Relaxed crystal structures

CoMnF4 (I41md), relaxed in r2SCAN+U:
{"group": "I4_1md", "cell": {"a": 6.774, "c": 6.512}, "sites": [["Co", "4a", 0, 0, 0], ["Mn", "4a", 0, 0, 0.499], ["F", "8b", 0, 0.3026, 0.006], ["F", "8b", 0, 0.307, 0.4917]]}

CoFeF4 (I41md), relaxed in r2SCAN+U:
{"group": "I4_1md", "cell": {"a": 6.637, "c": 6.524}, "sites": [["Co", "4a", 0, 0, 0], ["Fe", "4a", 0, 0, 0.5005], ["F", "8b", 0, 0.3036, 0.0048], ["F", "8b", 0, 0.3021, 0.4946]]}

CoSnF4 (C2/c), relaxed in r2SCAN+U:
{"group": "C2/c", "cell": {"a": 12.515, "b": 5.021, "c": 5.43, "beta": 109.06}, "sites": [["Co", "4c", 0.25, 0.25, 0], ["Sn", "4e", 0, 0.2428, 0.25], ["F", "8f", 0.1871, 0.0567, 0.6576], ["F", "8f", 0.0928, 0.4218, 0.9711]]}

NiCoF4 (I41md), relaxed in r2SCAN+U:
{"group": "I4_1md", "cell": {"a": 6.607, "c": 6.282}, "sites": [["Co", "4a", 0, 0, 0], ["Ni", "4a", 0, 0, 0.5004], ["F", "8b", 0, 0.3043, 0.9957], ["F", "8b", 0, 0.3039, 0.5046]]}

RbCoF4 (C2/c), relaxed in r2SCAN+U:
{"group": "C2/c", "cell": {"a": 13.585, "b": 5.359, "c": 5.348, "beta": 114}, "sites": [["Co", "4c", 0.25, 0.25, 0], ["Rb", "4e", 0, 0.2285, 0.25], ["F", "8f", 0.2232, 0.0561, 0.6666], ["F", "8f", 0.1054, 0.3104, 0.8673]]}

CoPdF4 (I41md), relaxed in r2SCAN+U:
{"group": "I4_1md", "cell": {"a": 6.858, "c": 6.566}, "sites": [["Co", "4a", 0, 0, 0], ["Pd", "4a", 0, 0, 0.5013], ["F", "8b", 0, 0.3001, 0.0132], ["F", "8b", 0, 0.3105, 0.489]]}
